Relaxed structures: KTa0.5Nb0.5O3/CaZrO3 on SrZrO3(001)

Each layer is strained to the substrate's lattice, and an alloy is one ordered cell. In a superlattice, the layers' middles were held while the interfaces relaxed.

Bulk CaZrO3, strained in its (001) plane, started from a⁻a⁻c⁻ tilts (CaZrO3), relaxed in r2SCAN:
{"group": "C2/c", "cell": {"a": 9.842, "b": 5.812, "c": 5.812, "beta": 126.2}, "sites": [["Ca", "4e", 0, 0.2748, 0.75], ["O", "4e", 0, 0.133, 0.25], ["O", "8f", 0.1865, 0.4998, 0.1863], ["Zr", "4d", 0.25, 0.25, 0.5]]}

A superlattice of the two layers (11 Ca, 13 K, 7 Nb, 72 O, 6 Ta and 11 Zr atoms), relaxed in r2SCAN:
120
Lattice="5.812 0 0 0 5.812 0 0.0008 0 47.4412" pbc="T T T"
Nb 2.817 2.86 0.015
Zr 0.011 5.739 0.033
O 4.174 1.434 0.368
O 4.459 4.248 0.399
Ca 5.753 2.661 1.922
Ca 2.897 5.551 1.927
O 0.547 0.248 1.999
O 2.389 3.08 1.968
O 4.05 1.13 3.529
O 4.666 4.036 3.536
Zr 2.924 2.893 3.973
Zr 5.783 5.808 3.969
O 1.188 1.705 4.398
O 1.726 4.612 4.357
Ca 2.833 0.253 5.918
O 3.543 2.657 5.934
Ca 0.065 3.159 5.923
O 5.176 5.563 5.937
O 1.186 1.722 7.472
O 1.72 4.628 7.472
Zr 0 0 7.908
Zr 2.906 2.906 7.908
O 4.092 1.184 8.345
O 4.626 4.09 8.345
O 0.626 0.237 9.885
Ca 5.752 2.648 9.885
O 2.28 3.143 9.885
Ca 2.966 5.554 9.885
O 4.092 1.184 11.426
O 4.626 4.09 11.426
Zr 0 0 11.863
Zr 2.906 2.906 11.863
O 1.186 1.722 12.299
O 1.72 4.628 12.299
Ca 2.846 0.258 13.84
O 3.532 2.669 13.84
Ca 0.06 3.164 13.84
O 5.186 5.575 13.84
O 1.189 1.709 15.345
O 1.701 4.622 15.387
Zr 5.796 0.021 15.816
Zr 2.894 2.905 15.81
O 4.071 1.178 16.241
O 4.605 4.105 16.294
O 0.602 0.287 17.794
O 2.273 3.101 17.778
Ca 2.941 5.549 17.816
Ca 5.705 2.703 17.887
O 4.063 1.248 19.337
O 4.525 4.161 19.469
Zr 5.811 0.041 19.746
Zr 2.797 2.886 19.752
O 1.589 4.582 19.999
O 1.02 1.843 20.164
Ca 5.754 3.24 21.723
K 2.895 0.12 21.788
O 3.3 2.871 21.835
O 5.583 5.617 21.859
O 1.384 1.461 23.601
O 1.456 4.276 23.591
Ta 5.787 0.199 23.742
Nb 2.938 3.094 23.727
O 4.396 1.444 23.829
O 4.34 4.345 23.859
K 2.839 0.055 25.726
O 2.887 2.874 25.711
K 5.778 2.958 25.736
O 0.106 5.771 25.713
O 4.395 1.418 27.658
O 1.485 1.489 27.707
Ta 2.724 2.906 27.682
O 1.493 4.321 27.705
O 4.386 4.392 27.664
Nb 5.628 5.811 27.682
K 2.857 -0.001 29.68
O 2.954 2.901 29.66
K 5.766 2.904 29.68
O 0.016 5.808 29.65
Ta 0 0 31.63
O 1.448 1.448 31.63
O 4.365 1.448 31.63
Nb 2.906 2.906 31.63
O 1.448 4.364 31.63
O 4.364 4.364 31.63
O 0 0 33.611
K 2.906 0 33.607
K 0 2.906 33.606
O 2.906 2.906 33.602
Nb 0 0 35.583
O 1.459 1.458 35.583
O 4.354 1.458 35.583
Ta 2.906 2.906 35.583
O 1.459 4.354 35.583
O 4.354 4.354 35.583
O 0 0 37.555
K 2.907 0 37.559
K 0 2.906 37.559
O 2.907 2.906 37.564
O 1.481 1.492 39.527
O 4.332 1.494 39.539
Nb 2.905 2.729 39.536
O 1.422 4.403 39.532
O 4.392 4.404 39.545
Ta 0.003 5.645 39.542
O 0.023 0.031 41.502
K 2.902 0.01 41.504
K 0.009 2.937 41.505
O 2.884 2.912 41.514
O 4.383 1.473 43.446
O 4.324 4.361 43.436
Nb 5.803 0.23 43.49
O 1.427 1.463 43.525
Ta 2.921 3.112 43.48
O 1.5 4.35 43.52
K 2.906 0.088 45.42
K 5.798 3.011 45.416
O 5.697 5.804 45.41
O 3.04 2.918 45.488
O 1.333 1.709 47.328
O 1.668 4.537 47.362
